Relaxed surfaces of Ga2BeO4 (R-3)

Miller indices refer to the conventional cell with roughly a = 13.4 Å, c = 8.9 Å. A slab's termination, or an adsorbate's site, needn't be the most stable one. Unless it was free, the lattice is the bulk crystal's, which may come from another functional.

A (11-20) slab (12 Be, 24 Ga and 48 O atoms), relaxed in r2SCAN+rVV10:
84
Lattice="8.2954 0 0 3.2033 8.334 0 0 0 26.1629" pbc="T T F"
O 9.296 6.698 7.324
O 7.39 1.246 7.453
O 4.411 1.7 7.467
Be 8.567 2.237 7.53
O 8.234 3.752 7.483
O 5.209 4.576 7.54
O 1.678 1.668 7.809
O 6.726 7.149 7.818
Ga 10.591 7.824 7.886
Ga 9.4 5.018 8.006
O 3.901 7.083 8.096
Ga 3.18 2.736 8.221
Ga 5.407 8.234 8.234
O 2.791 4.54 8.287
Be 4.208 5.445 8.327
Ga 5.875 1.788 8.444
Be 8.103 7.185 8.376
Ga 6.706 4.586 8.45
O 9.074 8.308 9.254
O 8.081 5.621 9.389
O 6.565 3.04 9.599
O 4.799 5.39 9.925
O 2.374 0.044 10.098
O 3.485 2.51 10.068
Be 3.045 1.223 10.945
Ga 4.24 3.943 10.92
Ga 5.22 6.825 10.984
Ga 5.941 0.073 11.135
Be 6.979 2.859 11.187
Ga 8.099 5.549 11.292
O 7.27 1.283 11.478
O 8.296 3.781 11.703
O 4.353 0.674 11.79
O 9.467 6.697 11.756
O 5.646 3.385 11.962
O 2.876 4.624 12.013
O 3.752 7.193 12.017
O 1.93 1.636 12.091
O 6.595 6.254 12.06
Ga 0.413 0.64 12.412
Be 2.578 6.178 12.462
Ga 1.63 3.385 12.552
Ga 4.119 0.782 13.611
Be 6.375 6.323 13.701
Ga 5.336 3.527 13.75
O 3.819 2.531 14.072
O 5.201 5.308 14.146
O 10.653 6.247 14.103
O 6.076 7.877 14.15
O 8.398 0.782 14.201
O 1.397 3.493 14.373
O 7.781 5.804 14.407
O 5.749 0.386 14.459
O 6.775 2.884 14.684
Ga 9.148 6.952 14.871
Be 7.066 1.308 14.976
Ga 8.104 4.094 15.028
Ga 1.509 0.224 15.243
Be 2.705 2.944 15.218
Ga 3.733 5.676 15.179
O 2.264 1.657 16.095
O 3.376 4.123 16.065
O 4.154 7.111 16.238
O 7.479 1.127 16.564
O 9.167 6.88 16.774
O 8.174 4.193 16.909
Ga 8.17 2.379 17.719
Ga 10.542 7.915 17.713
Be 9.145 5.316 17.787
Be 4.744 7.056 17.836
Ga 2.569 1.431 17.942
Ga 3.546 4.267 17.929
O 6.162 7.961 17.876
O 5.052 5.418 18.067
Ga 7.848 7.483 18.157
Ga 6.657 4.677 18.277
O 2.226 5.352 18.345
O 4.071 2.499 18.354
Be 5.477 1.931 18.632
O 3.743 7.925 18.623
O 5.81 0.415 18.68
O 1.338 2.467 18.695
O 6.655 2.921 18.71
O 7.952 5.803 18.838

A (0001) slab (24 Be, 48 Ga and 96 O atoms), relaxed in r2SCAN+rVV10:
168
Lattice="13.4115 0 0 6.7057 11.6147 0 0 0 24.6241" pbc="T T F"
O 13.225 2.476 7.059
O 11.237 4.598 7.052
O 17.222 7.433 7.052
O 18.066 10.216 7.059
O 8.943 10.538 7.059
O 11.775 11.198 7.052
O 14.506 6.357 7.207
O 11.663 7.489 7.207
O 14.065 9.384 7.207
O 4.287 1.959 7.325
O 9.572 2.734 7.325
Ga 12.598 5.924 7.335
O 6.258 6.922 7.325
Ga 15.393 7.948 7.335
Ga 12.243 9.357 7.335
Be 5.561 1.024 7.401
Be 9.745 4.304 7.401
Be 4.812 6.287 7.401
Ga 3.283 0.291 7.525
Ga 11.518 2.698 7.525
Ga 5.316 8.626 7.525
O 6.634 1.518 8.391
O 15.526 3.943 8.36
O 8.779 4.986 8.391
O 4.703 5.11 8.391
O 9.063 7.812 8.36
O 15.645 11.474 8.36
Ga 8.528 1.628 8.454
Ga 14.345 2.477 8.462
Ga 3.852 3.416 8.454
Ga 7.738 6.571 8.454
Ga 8.384 9.568 8.462
Ga 17.505 11.184 8.462
Be 14.84 5.412 8.587
Be 10.678 7.672 8.587
Be 14.716 10.146 8.587
O 2.201 1.142 8.832
O 11.322 1.335 8.832
O 13.288 5.106 8.848
O 15.757 8.955 8.848
O 6.595 9.137 8.832
O 11.189 9.169 8.848
O 4.383 0.2 9.948
O 11.047 3.695 9.948
O 15.475 6.283 9.93
O 11.115 6.686 9.93
O 4.688 7.719 9.948
O 13.644 10.26 9.93
Ga 5.674 1.554 10.021
Ga 9.229 4.137 10.021
Ga 5.215 5.924 10.021
Be 2.678 0.299 10.136
Be 11.813 2.17 10.136
O 8.518 2.449 10.122
O 13.424 2.52 10.097
O 4.567 3.014 10.122
O 7.032 6.152 10.122
Be 5.626 9.146 10.136
O 8.882 10.344 10.097
O 17.928 10.365 10.097
Ga 12.147 5.139 10.23
Ga 16.299 7.95 10.23
Ga 11.789 10.14 10.23
O 8.916 0.129 11.516
O 2.234 0.953 11.506
O 11.469 1.459 11.506
Be 8.244 1.625 11.501
Ga 14.576 2.432 11.513
Be 3.991 3.663 11.501
O 2.359 3.829 11.516
Ga 14.997 5.491 11.53
Be 7.883 6.327 11.501
Ga 10.668 7.495 11.53
O 8.842 7.657 11.516
O 6.414 9.203 11.506
Ga 8.229 9.39 11.513
Ga 14.569 10.243 11.53
Ga 17.429 11.408 11.513
O 6.613 1.357 11.58
O 8.93 5.048 11.58
O 4.575 5.209 11.58
O 13.155 5.292 11.761
O 15.663 8.747 11.761
O 11.417 9.191 11.761
O 8.701 2.424 12.863
O 4.455 2.868 12.863
O 6.962 6.323 12.863
O 15.542 6.405 13.044
O 11.188 6.567 13.044
O 13.505 10.257 13.044
Ga 2.689 0.207 13.111
Ga 5.549 1.372 13.094
Ga 11.888 2.225 13.111
O 13.703 2.411 13.118
O 11.275 3.958 13.108
Ga 9.449 4.119 13.094
Be 12.234 5.288 13.123
Ga 5.12 6.123 13.094
O 17.758 7.786 13.108
Be 16.126 7.951 13.123
Ga 5.541 9.183 13.111
Be 11.874 9.99 13.123
O 8.648 10.156 13.118
O 17.883 10.662 13.118
O 11.202 11.486 13.108
Ga 8.329 1.474 14.394
Ga 3.818 3.665 14.394
Ga 7.97 6.476 14.394
O 2.189 1.249 14.527
O 11.235 1.271 14.527
Be 14.492 2.469 14.488
O 13.085 5.462 14.502
O 15.55 8.601 14.502
O 6.693 9.094 14.527
O 11.599 9.166 14.502
Be 8.304 9.445 14.488
Be 17.439 11.316 14.488
Ga 14.902 5.691 14.603
Ga 10.889 7.478 14.603
Ga 14.443 10.06 14.603
O 6.473 1.354 14.694
O 15.43 3.896 14.677
O 9.002 4.929 14.694
O 4.642 5.331 14.694
O 9.07 7.919 14.677
O 15.735 11.415 14.677
O 8.928 2.446 15.777
O 13.523 2.477 15.792
O 4.36 2.66 15.777
O 6.829 6.509 15.777
O 8.796 10.28 15.792
O 17.916 10.472 15.792
Be 5.401 1.469 16.037
Be 9.439 3.943 16.037
Be 5.277 6.203 16.037
Ga 2.612 0.43 16.162
Ga 11.733 2.047 16.162
Ga 12.379 5.043 16.171
O 15.414 6.505 16.233
O 11.338 6.628 16.233
Ga 16.266 8.199 16.171
Ga 5.772 9.137 16.162
Ga 11.59 9.987 16.171
O 13.483 10.096 16.233
O 4.472 0.141 16.264
O 11.054 3.802 16.264
O 4.592 7.672 16.264
Ga 14.801 2.989 17.099
Ga 8.599 8.917 17.099
Ga 16.834 11.324 17.099
Be 15.305 5.327 17.224
Be 10.372 7.311 17.224
Be 14.557 10.591 17.224
Ga 7.874 2.258 17.289
Ga 4.724 3.667 17.289
O 13.859 4.692 17.299
Ga 7.519 5.69 17.289
O 10.546 8.881 17.299
O 15.83 9.656 17.299
O 6.052 2.23 17.417
O 8.454 4.126 17.417
O 5.611 5.258 17.417
O 8.342 0.416 17.572
O 11.174 1.077 17.565
O 2.051 1.399 17.565
O 2.895 4.182 17.572
O 8.88 7.017 17.572
O 6.892 9.139 17.565

A (13-41) slab (24 Be, 48 Ga and 96 O atoms), relaxed in r2SCAN+rVV10 with the first 70 atoms held:
168
Lattice="9.7665 0 0 3.7668 15.6651 0 0 0 27.331" pbc="T T F"
Ga 1.94 5.082 11.318
O 5.671 8.446 11.271
Ga 7.327 11.679 11.455
O 4.33 13.283 11.453
Ga 8.353 14.591 11.529
O 4.734 3.185 11.59
O 7.618 3.739 11.594
O 9.904 13.622 11.628
Ga 6.366 2.362 11.776
Be 7.458 5.374 11.857
O 6.98 13.429 11.871
O 10.606 3.81 12.03
O 8.906 8.795 12.001
Ga 3.183 11.986 12.051
Ga 9.792 7.206 12.25
O 4.069 10.396 12.3
O 12.136 15.382 12.271
O 5.995 5.763 12.43
Be 5.518 13.818 12.444
Ga 2.842 1.165 12.524
O 4.475 0.342 12.71
O 3.071 5.57 12.673
O 5.357 15.453 12.707
Ga 4.622 4.6 12.772
O 8.645 5.908 12.848
Ga 5.648 7.513 12.846
O 7.304 10.746 13.03
Ga 11.035 14.109 12.983
Be 8.062 9.346 13.324
Ga 9.72 0.314 13.354
O 6.519 1.722 13.485
Be 0.971 3.21 13.547
O 12.018 12.632 13.497
O 9.503 2.116 13.643
O 11.083 7.449 13.581
O 4.031 7.808 13.688
O 2.45 2.475 13.75
Be 2.795 6.714 13.784
O 7.014 8.202 13.846
O 5.282 12.957 13.834
Be 5.472 0.578 14.007
Ga 3.813 9.61 13.977
Ga 6.265 11.48 14.348
O 9.996 14.843 14.301
Ga 7.885 2.412 14.485
O 4.888 4.016 14.483
Ga 8.912 5.324 14.559
O 9.059 9.582 14.621
O 11.943 10.136 14.624
O 10.462 4.354 14.658
Ga 10.691 8.759 14.807
O 7.539 4.161 14.901
Be 11.783 11.771 14.887
O 13.231 15.193 15.031
Ga 3.742 2.719 15.081
O 5.164 10.207 15.06
O 4.627 1.129 15.33
O 2.928 6.114 15.301
Ga 4.35 13.603 15.28
Be 6.076 4.551 15.474
O 10.32 12.16 15.46
Ga 7.168 7.562 15.555
O 5.915 6.185 15.737
O 8.8 6.739 15.741
O 7.396 11.967 15.703
Ga 8.947 10.998 15.802
O 3.204 12.306 15.878
Ga 9.973 13.91 15.876
Ga 1.827 4.842 16.013
O 7.862 1.478 16.06
O 11.974 13.173 7.021
O 8.157 10.719 7.549
Be 3.001 12.039 7.529
O 6.28 0.019 7.731
O 2.797 10.473 7.72
O 5.666 9.919 7.776
Be 7.224 9.637 7.976
O 9.769 7.001 8.13
Ga 11.093 14.292 8.07
O 2.668 7.621 8.185
Ga 4.071 8.996 8.205
Be 10.877 7.914 8.489
Ga 8.605 12.109 8.49
O 4.155 12.465 8.581
O 5.128 7.186 8.736
Ga 5.702 11.537 8.742
O 6.958 12.962 8.73
O 4.583 2.392 9.017
Ga 3.579 6.273 9.007
O 10.043 12.992 9.021
Ga 5.488 0.873 9.077
O 7.636 8.777 9.201
Be 6.827 14.428 9.223
O 5.379 15.05 9.35
O 9.694 4.138 9.385
Ga 9.302 5.881 9.393
O 10.604 9.194 9.427
Ga 11.978 10.408 9.501
O 12.181 14.798 9.603
Ga 3.943 13.863 9.731
O 8.002 15.193 9.836
O 3.174 4.795 9.925
Ga 6.52 7.503 9.921
O 3.76 9.537 9.954
Ga 1.31 1.005 10.061
Be 3.898 2.949 10.209
Ga 8.997 9.435 10.245
O 7.709 6.199 10.418
O 5.956 10.959 10.473
O 8.858 11.325 10.462
Be 10.246 12.516 10.519
O 6.707 1.009 10.58
O 9.419 1.427 10.57
Be 8.138 0.285 10.7
O 11.643 11.743 10.725
O 2.621 1.935 10.824
O 10.646 6.509 10.79
Ga 9.243 3.276 10.886
Be 4.889 9.818 11.019
Be 8.645 0.106 16.312
Ga 4.291 6.648 16.445
O 2.887 3.415 16.541
O 10.913 7.989 16.507
Be 5.395 9.639 16.631
O 5.658 13.847 16.606
O 4.115 8.497 16.761
O 6.827 8.915 16.751
Be 7.054 13.073 16.812
O 5.825 3.726 16.913
O 8.442 14.264 16.868
O 11.344 14.63 16.858
Ga 4.536 0.489 17.086
Be 9.636 6.975 17.122
Ga 2.457 8.919 17.27
O 9.773 0.387 17.377
Ga 7.013 2.421 17.41
O 10.359 5.129 17.406
O 9.298 10.396 17.495
Ga 3.59 11.727 17.6
O 5.119 10.791 17.728
Ga 5.322 15.181 17.83
O 2.93 0.73 17.904
Ga 4.231 4.043 17.938
O 3.84 5.786 17.946
O 11.921 10.539 17.981
O 5.897 1.148 18.13
Be 10.473 11.161 18.108
Ga 9.954 3.651 18.324
O 8.95 7.532 18.314
Ga 8.046 9.051 18.254
O 7.257 12.597 18.31
O 8.405 2.738 18.595
O 10.342 12.627 18.601
Ga 11.598 14.052 18.589
Be 2.657 2.01 18.842
O 3.378 13.124 18.75
Ga 8.695 13.48 18.841
Ga 9.462 0.928 19.126
O 1.099 2.303 19.146
O 3.764 2.923 19.201
Ga 6.207 11.298 19.261
Be 6.31 0.287 19.355
O 7.867 0.005 19.555
O 7.254 9.905 19.6
O 4.736 15.116 19.611
Be 4.533 13.55 19.802
O 9.143 14.87 19.782
O 5.326 12.416 20.31

A (01-12) slab (18 Be, 36 Ga and 72 O atoms), relaxed in r2SCAN+rVV10:
126
Lattice="8.2954 0 0 0 13.4115 0 0 0 26.5887" pbc="T T F"
O 6.67 9.682 6.817
Be 7.454 10.844 7.258
O 6.151 6.555 7.494
O 6.87 12.275 7.667
O 5.815 2.494 7.794
Ga 6.247 8.29 7.758
O 0.613 10.996 7.902
O 0.484 1.271 7.957
O 8.173 4.193 8.172
Be 1.229 4.972 8.244
Ga 0.363 12.819 8.2
Be 4.969 1.329 8.321
O 3.547 1.964 8.286
O 0.771 6.395 8.324
Ga 7.502 2.557 8.468
Ga 4.329 3.651 8.593
O 2.707 8.898 8.739
O 2.648 4.523 8.831
Ga 7.051 5.642 8.76
Ga 2.017 1.411 9.084
Ga 5.891 11.981 9.241
O 2.003 13.004 9.174
Ga 1.489 7.715 9.304
O 5.524 0.379 9.387
O 5.725 8.752 9.48
O 5.523 4.521 9.626
O 4.252 11.301 9.625
O 0.007 8.771 9.742
Ga 0.521 10.494 9.698
Ga 4.02 9.439 9.807
Be 2.934 12.168 10.218
O 7.649 2.21 10.297
O 7.17 6.557 10.379
Be 6.947 8.173 10.43
O 7.372 11.614 10.355
Ga 2.357 5.094 10.625
O 1.941 2.139 10.756
O 1.917 11.027 10.772
Ga 6.227 1.234 10.864
O 2.18 6.904 10.859
O 0.74 4.355 11.133
O 4.856 2.4 11.154
Be 5.166 4.048 11.178
Be 0.519 2.75 11.29
O 3.469 13.163 11.531
O 3.811 9 11.612
O 3.721 4.589 11.724
Ga 7.717 5.484 11.736
Ga 3.336 1.599 11.821
O 6.796 8.614 11.967
Be 7.073 11.895 11.971
Be 2.678 7.884 12.069
O 6.752 0.104 12.196
O 6.323 4.393 12.217
O 5.638 11.231 12.433
Ga 1.644 10.6 12.525
O 1.406 8.797 12.588
Ga 5.291 9.428 12.593
O 0.269 2.268 12.871
O 0.029 11.448 12.973
Ga 4.216 12.272 12.954
Ga 8.091 8.169 13.169
O 8.206 6.354 13.267
O 3.292 7.058 13.322
Ga 3.408 5.243 13.42
Ga 7.283 1.14 13.635
O 3.174 1.963 13.616
O 2.934 11.144 13.717
Ga 6.208 3.983 13.996
O 1.797 4.614 14.001
Ga 1.56 2.811 14.064
O 5.861 2.18 14.155
O 5.175 9.019 14.372
O 4.747 13.307 14.393
Be 0.525 5.528 14.519
Be 4.425 1.516 14.618
O 4.702 4.798 14.622
Ga 8.163 11.813 14.768
Ga 3.782 7.928 14.852
O 7.778 8.822 14.864
O 7.688 4.411 14.976
O 8.03 0.249 15.058
Be 2.685 10.662 15.298
Be 6.333 9.364 15.41
O 6.643 11.011 15.435
O 2.463 9.056 15.456
O 1.023 6.508 15.729
Ga 5.272 12.177 15.725
O 1.286 2.385 15.817
O 1.262 11.272 15.832
Ga 0.847 8.317 15.964
O 4.126 1.797 16.234
Be 4.552 5.239 16.159
O 4.328 6.855 16.21
O 3.849 11.201 16.292
Be 0.269 1.244 16.371
Ga 7.479 3.972 16.782
O 3.196 4.641 16.847
Ga 2.682 2.917 16.891
O 7.246 2.11 16.964
O 5.976 8.891 16.963
O 5.774 4.659 17.109
O 5.974 13.032 17.201
Ga 5.607 1.431 17.347
Ga 1.714 5.697 17.285
O 1.2 0.407 17.414
Ga 1.187 12.001 17.505
O 0.497 4.514 17.85
Ga 4.448 7.77 17.829
O 0.555 8.889 17.757
Ga 7.17 9.76 17.996
Ga 3.997 10.855 18.12
O 2.432 7.016 18.265
Be 1.975 8.439 18.345
O 7.951 11.448 18.302
Be 6.529 12.082 18.268
Ga 2.84 0.593 18.389
O 3.325 9.218 18.417
O 2.719 12.14 18.631
O 2.59 2.416 18.687
Ga 5.251 5.121 18.831
O 5.684 10.917 18.795
O 4.629 1.136 18.922
O 5.348 6.856 19.094
Be 4.044 2.568 19.331
O 4.829 3.729 19.771

A (10-11) slab (12 Be, 24 Ga and 48 O atoms), relaxed in r2SCAN+rVV10 with the first 29 atoms held:
84
Lattice="8.2954 0 0 -2.5461 7.895 0 0 0 27.5716" pbc="T T F"
Be 4.493 4.187 11.682
Ga 4.232 1.125 11.786
O 3.066 7.826 11.94
O -0.017 0.329 12.193
Ga -0.915 7.34 12.2
O 1.288 5.429 12.363
O 4.772 2.751 12.451
O -0.356 3.269 12.734
O 4.24 5.309 12.822
O 2.885 0.557 12.953
Ga 2.753 6.363 12.99
O -1.126 5.823 13.203
Be 0.112 4.757 13.31
Ga -0.228 1.578 13.523
Ga 5.561 5.632 14.049
Ga 5.211 2.569 14.236
O 6.507 1.297 14.439
Be 2.606 0.959 14.543
O 1.154 1.725 14.725
O 2.656 6.863 14.75
O 0.69 4.678 14.82
O 3.751 1.934 15.14
O 5.717 4.12 15.069
O 5.253 7.072 15.164
Be 3.8 7.839 15.347
O -0.1 7.501 15.45
Ga 1.195 6.228 15.654
Ga 0.846 3.165 15.841
Ga -1.661 7.219 16.367
O 0.673 4.393 7.107
O 5.822 0.029 7.676
Ga -0.073 5.773 7.762
O -0.133 1.857 7.856
Be 5.342 4.424 7.943
Ga 1.417 1.008 7.956
O 0.038 7.584 7.957
O 6.435 5.524 8.147
O 2.178 2.592 8.229
Be 0.719 3.321 8.212
O 3.903 4.824 8.166
O 5.375 2.918 8.274
Ga 6.462 1.461 8.504
Ga 3.367 6.464 8.679
Ga 3.696 2.975 9.138
O 1.662 6.286 9.473
Be 0.683 7.583 9.552
O 0.289 3.849 9.811
Ga 6.148 5.997 9.924
O 3.696 1.143 10.028
O 4.635 6.964 10.023
O 6.766 1.604 10.361
O -0.661 7.008 10.41
Ga 1.617 4.823 10.642
O 3.239 3.952 10.683
O 5.888 4.458 10.859
Ga -1.035 3.234 10.994
Be 6.986 0.207 11.138
Be 6.318 4.056 16.592
O -0.758 2.959 16.688
Ga 3.677 2.531 16.864
O 5.981 0.25 16.963
O 2.117 3.49 17.114
O -1.437 5.517 17.107
O 1.706 6.019 17.398
Ga 7.245 1.385 17.577
O 5.136 3.418 17.552
O 0.605 0.497 17.747
O 3.351 1.209 18.035
Be 1.927 4.665 18.215
Ga 1.78 7.611 18.305
Be 2.019 0.711 18.905
Ga -0.819 5.664 18.856
O 0.524 4.416 19.152
O 3.244 4.803 19.194
O 0.066 7.165 19.241
O 7.115 1.977 19.349
Ga 4.766 3.683 19.364
Ga 4.196 6.325 19.451
Ga 0.446 2.727 19.698
O 5.754 5.421 19.7
O 3.119 7.724 19.713
Be 5.871 1.397 20.073
O 1.667 1.616 20.106
O 4.872 2.383 20.533

A (10-11) slab (12 Be, 24 Ga and 48 O atoms), relaxed in r2SCAN+rVV10:
84
Lattice="8.2954 0 0 -2.5461 7.895 0 0 0 27.5437" pbc="T T F"
O 2.942 7.343 6.935
O 0.592 0.221 7.516
Be 4.345 3.793 7.575
O 0.737 5.563 7.721
O 5.07 2.596 7.751
Ga 4.96 0.795 7.921
Ga -0.533 7.057 7.935
Ga 2.429 6.069 8.111
O 3.98 5.043 8.173
O 3.228 0.477 8.463
O -1.449 5.612 8.631
Ga -0.007 1.386 8.714
O -0.717 3.089 8.701
Be -0.184 4.604 8.76
O 6.401 0.925 9.352
Ga 5.25 5.657 9.453
Ga 5.879 2.693 9.627
Be 2.841 0.994 9.943
O 1.314 1.665 10.043
O 2.738 6.597 9.953
O 0.673 4.649 10.159
O 4.059 1.946 10.435
O 5.493 4.211 10.542
O 5.261 7.114 10.539
Be 3.749 7.709 10.577
O 0.019 7.464 10.796
Ga 1.28 6.139 10.973
Ga 0.845 3.096 11.091
O -0.889 2.86 11.737
Ga -1.573 7.205 11.662
Be 6.249 4.093 11.953
O 6.01 0.321 12.129
Ga 3.736 2.505 12.133
O 2.172 3.474 12.323
O -1.499 5.526 12.493
O 1.65 6.018 12.773
O 0.693 0.61 12.938
Ga 7.302 1.408 12.881
O 5.152 3.401 12.938
O 3.368 1.071 13.264
Ga 2.128 7.692 13.346
Be 1.908 4.546 13.511
Be 1.953 0.755 14.033
Ga -0.814 5.504 14.198
O 0.492 4.231 14.28
O 7.004 1.9 14.606
O 3.167 4.692 14.606
Ga 4.854 3.894 14.663
O -0.336 7.179 14.771
O 2.813 7.67 15.051
O 1.689 1.827 15.221
Ga 0.124 2.796 15.411
O 6.146 4.98 15.415
Be 5.907 1.208 15.591
O 4.75 2.442 15.806
Ga 2.888 5.991 15.882
Ga 3.016 2.205 16.453
Ga 0.034 7.057 16.571
O 1.295 5.732 16.748
O 6.662 1.09 17.001
Be 5.861 5.487 16.967
O 4.349 6.082 17.005
O -0.199 3.356 17.109
O 3.187 0.652 17.385
O 2.546 3.636 17.501
Be 1.02 4.307 17.6
O -1.424 6.599 17.591
Ga 6.276 2.608 17.917
Ga 4.36 7.539 18.091
O 5.755 4.376 18.192
Be 4.044 0.698 18.783
O 4.577 2.212 18.843
Ga 3.868 3.915 18.83
O 2.763 7.584 18.913
O 0.633 4.824 19.08
O 8.175 0.258 19.371
Ga -1.114 7.127 19.433
Ga -1.099 4.507 19.623
Ga 1.847 6.14 19.609
O 7.086 2.706 19.793
O 0.577 7.633 19.823
Be -0.485 1.508 19.968
O 3.268 5.08 20.028
O -1.628 5.853 20.609
